Relaxed structures: Sr2AlNbO6

In Sr2AlNbO6, one Al atom in 4 was replaced by P, Fe or As. All runs used one cell of 40 atoms, in which the atoms and the lattice relaxed.

P substituting for Al in Sr2AlNbO6 (Fm-3m), 1 in 4, spin-polarized, relaxed in r2SCAN:
{"group": "Pm-3m", "cell": {"a": 7.76}, "sites": [["Al", "3c", 0, 0.5, 0.5], ["Nb", "1b", 0.5, 0.5, 0.5], ["Nb", "3d", 0, 0, 0.5], ["O", "6e", 0, 0, 0.2243], ["O", "6f", 0.2455, 0.5, 0.5], ["O", "12h", 0, 0.2555, 0.5], ["P", "1a", 0, 0, 0], ["Sr", "8g", 0.2511, 0.2511, 0.2511]]}

P substituting for Al in Sr2AlNbO6 (Fm-3m), 1 in 4, spin-polarized, relaxed in PBEsol (doubtful):
{"group": "Pm-3m", "cell": {"a": 7.731}, "sites": [["Al", "3c", 0, 0.5, 0.5], ["Nb", "1b", 0.5, 0.5, 0.5], ["Nb", "3d", 0, 0, 0.5], ["O", "6e", 0, 0, 0.2253], ["O", "6f", 0.2451, 0.5, 0.5], ["O", "12h", 0, 0.2552, 0.5], ["P", "1a", 0, 0, 0], ["Sr", "8g", 0.2514, 0.2514, 0.2514]]}

Fe substituting for Al in Sr2AlNbO6 (Fm-3m), 1 in 4, spin-polarized, relaxed in r2SCAN:
{"group": "Pm-3m", "cell": {"a": 7.831}, "sites": [["Al", "3c", 0, 0.5, 0.5], ["Fe", "1a", 0, 0, 0], ["Nb", "1b", 0.5, 0.5, 0.5], ["Nb", "3d", 0, 0, 0.5], ["O", "6e", 0, 0, 0.2514], ["O", "6f", 0.2462, 0.5, 0.5], ["O", "12h", 0, 0.2547, 0.5], ["Sr", "8g", 0.2509, 0.2509, 0.2509]]}

Fe substituting for Al in Sr2AlNbO6 (Fm-3m), 1 in 4, spin-polarized, relaxed in PBEsol:
{"group": "Pm-3m", "cell": {"a": 7.806}, "sites": [["Al", "3c", 0, 0.5, 0.5], ["Fe", "1a", 0, 0, 0], ["Nb", "1b", 0.5, 0.5, 0.5], ["Nb", "3d", 0, 0, 0.5], ["O", "6e", 0, 0, 0.2511], ["O", "6f", 0.2462, 0.5, 0.5], ["O", "12h", 0, 0.2546, 0.5], ["Sr", "8g", 0.2508, 0.2508, 0.2508]]}

Fe substituting for Al in Sr2AlNbO6 (Fm-3m), 1 in 4, spin-polarized, relaxed in HSE06:
{"group": "Pm-3m", "cell": {"a": 7.813}, "sites": [["Al", "3c", 0, 0.5, 0.5], ["Fe", "1a", 0, 0, 0], ["Nb", "1b", 0.5, 0.5, 0.5], ["Nb", "3d", 0, 0, 0.5], ["O", "6e", 0, 0, 0.2521], ["O", "6f", 0.247, 0.5, 0.5], ["O", "12h", 0, 0.2539, 0.5], ["Sr", "8g", 0.2511, 0.2511, 0.2511]]}

Fe substituting for Al in Sr2AlNbO6 (Fm-3m), 1 in 4, spin-polarized, relaxed in r2SCANh:
{"group": "Pm-3m", "cell": {"a": 7.81}, "sites": [["Al", "3c", 0, 0.5, 0.5], ["Fe", "1a", 0, 0, 0], ["Nb", "1b", 0.5, 0.5, 0.5], ["Nb", "3d", 0, 0, 0.5], ["O", "6e", 0, 0, 0.2516], ["O", "6f", 0.2464, 0.5, 0.5], ["O", "12h", 0, 0.2545, 0.5], ["Sr", "8g", 0.251, 0.251, 0.251]]}

As substituting for Al in Sr2AlNbO6 (Fm-3m), 1 in 4, relaxed in r2SCAN:
40
Lattice="-0.0227 7.8648 -0.0081 7.8818 -0.0227 -0.0199 0.0199 0.0081 -7.8912" pbc="T T T"
O 3.726 1.976 -7.85
O 5.88 3.605 -7.908
O 2.148 7.44 -7.783
O 7.494 5.739 -7.715
O 3.922 3.971 -5.96
Sr 1.966 1.967 -5.926
Sr 5.822 2.027 -5.908
O 0.044 3.705 -5.891
Sr 1.977 5.844 -5.896
Sr 5.861 5.886 -5.867
O 4.13 7.836 -5.904
O 7.633 0.369 -5.775
O 2.011 0.048 -4.086
O 0.033 5.884 -4.148
Nb 7.877 0.008 -3.982
O 3.975 1.943 -3.999
Nb 3.929 3.943 -3.967
O 5.933 3.964 -3.992
Al 3.962 0 -3.948
Al 0.001 3.934 -3.939
O 1.945 3.903 -3.944
O 3.885 5.924 -3.936
O 5.859 7.799 -3.768
O 7.873 2.003 -3.684
Sr 2.033 2.009 -2.059
Sr 5.87 2.03 -2.065
O 3.819 0.031 -2.021
O 3.944 3.889 -1.969
O 7.857 4.127 -2.032
Sr 2.006 5.883 -2.006
Sr 5.905 5.876 -2.002
O 0.11 7.657 -1.944
O 5.958 0.266 -0.262
O 0.207 1.951 -0.326
As 7.788 0.099 -0.144
O 4.255 5.829 -0.06
Al 3.951 3.922 -0.018
Nb 7.855 3.929 -0.028
O 1.989 4.126 -0.022
Nb 3.918 7.843 -0.024

As substituting for Al in Sr2AlNbO6 (Fm-3m), 1 in 4, relaxed in PBEsol:
40
Lattice="-0.0224 7.8296 -0.0118 7.8459 -0.0224 -0.0205 0.0205 0.0118 -7.8537" pbc="T T T"
O 5.858 3.607 -7.863
O 3.699 1.975 -7.804
O 7.467 5.765 -7.683
O 2.106 7.421 -7.694
Sr 1.952 1.958 -5.904
Sr 5.797 2.024 -5.887
O 0.052 3.695 -5.87
O 3.899 3.962 -5.933
Sr 1.982 5.808 -5.854
O 4.143 7.801 -5.881
O 7.551 0.339 -5.779
Sr 5.834 5.86 -5.844
O 0.038 5.859 -4.155
O 1.999 0.061 -4.114
Nb 7.843 0.002 -3.963
O 3.967 1.934 -3.986
O 5.909 3.953 -3.984
Al 3.943 0.002 -3.93
Al 0.002 3.924 -3.924
O 1.936 3.878 -3.918
Nb 3.917 3.922 -3.945
O 3.861 5.9 -3.912
O 7.831 1.99 -3.675
O 5.834 7.76 -3.718
Sr 2.019 1.994 -2.053
O 3.748 0.038 -2.007
Sr 5.86 2.022 -2.048
O 3.935 3.863 -1.958
O 7.812 4.131 -2.027
Sr 2.008 5.849 -1.99
Sr 5.883 5.857 -1.987
O 0.159 7.588 -1.96
O 5.907 0.25 -0.297
O 0.227 1.979 -0.332
As 7.775 0.042 -0.11
O 4.225 5.812 -0.071
Al 3.929 3.907 -0.018
Nb 7.827 3.909 -0.031
O 1.981 4.135 -0.028
Nb 3.899 7.811 -0.025

As substituting for Al in Sr2AlNbO6 (Fm-3m), 1 in 4, relaxed in HSE06:
40
Lattice="-0.0211 7.8538 -0.0076 7.8672 -0.0211 -0.0159 0.0159 0.0076 -7.8755" pbc="T T T"
O 3.721 1.964 -7.834
O 2.154 7.439 -7.754
O 7.484 5.712 -7.687
Sr 1.962 1.965 -5.913
Sr 5.806 2.027 -5.893
O 0.042 3.691 -5.885
O 3.912 3.964 -5.94
Sr 1.968 5.834 -5.884
Sr 5.847 5.876 -5.852
O 4.134 7.827 -5.897
O 7.617 0.377 -5.746
O 1.999 0.046 -4.079
O 0.027 5.884 -4.138
Nb 7.859 0.013 -3.972
O 3.962 1.949 -3.988
Nb 3.919 3.94 -3.958
O 5.912 3.958 -3.981
Al 3.953 0.001 -3.938
Al -0.001 3.927 -3.93
O 1.946 3.903 -3.934
O 3.88 5.909 -3.928
O 5.854 7.792 -3.751
O 7.86 1.997 -3.665
Sr 2.029 2.01 -2.055
Sr 5.854 2.032 -2.061
O 3.806 0.028 -2.009
O 3.936 3.885 -1.971
O 7.84 4.122 -2.017
Sr 2.002 5.878 -1.997
Sr 5.893 5.868 -1.999
O 0.113 7.651 -1.94
O 5.945 0.267 -0.273
O 0.205 1.944 -0.326
As 7.767 0.11 -0.152
O 4.25 5.827 -0.059
O 5.855 3.589 -0.015
Al 3.945 3.916 -0.017
Nb 7.838 3.924 -0.024
O 1.979 4.113 -0.021
Nb 3.912 7.832 -0.023

As substituting for Al in Sr2AlNbO6 (Fm-3m), 1 in 4, relaxed in r2SCANh:
40
Lattice="-0.0226 7.8454 -0.0059 7.8643 -0.0226 -0.0204 0.0203 0.0059 -7.875" pbc="T T T"
O 3.718 1.964 -7.835
O 2.153 7.408 -7.792
O 7.475 5.712 -7.698
Sr 1.964 1.964 -5.91
Sr 5.808 2.019 -5.893
O 0.041 3.692 -5.879
O 3.916 3.958 -5.945
Sr 1.971 5.833 -5.887
Sr 5.848 5.869 -5.853
O 4.107 7.813 -5.892
O 7.633 0.382 -5.753
O 2.006 0.045 -4.06
O 0.033 5.872 -4.134
Nb 7.86 0.01 -3.974
O 3.964 1.94 -3.991
Nb 3.92 3.933 -3.959
O 5.917 3.954 -3.98
Al 3.953 -0.001 -3.94
Al 0.001 3.922 -3.928
O 1.943 3.895 -3.938
O 3.877 5.906 -3.928
O 5.847 7.781 -3.772
O 7.857 1.998 -3.668
Sr 2.03 2.006 -2.053
Sr 5.854 2.022 -2.061
O 3.829 0.03 -2.017
O 3.933 3.879 -1.967
O 7.842 4.115 -2.024
Sr 1.999 5.87 -2.004
Sr 5.89 5.859 -2
O 0.09 7.644 -1.931
O 0.203 1.94 -0.327
As 7.767 0.108 -0.151
O 5.949 0.269 -0.249
O 4.253 5.814 -0.056
O 5.848 3.582 -0.019
Al 3.944 3.912 -0.018
Nb 7.836 3.919 -0.027
O 1.983 4.11 -0.018
Nb 3.91 7.822 -0.024
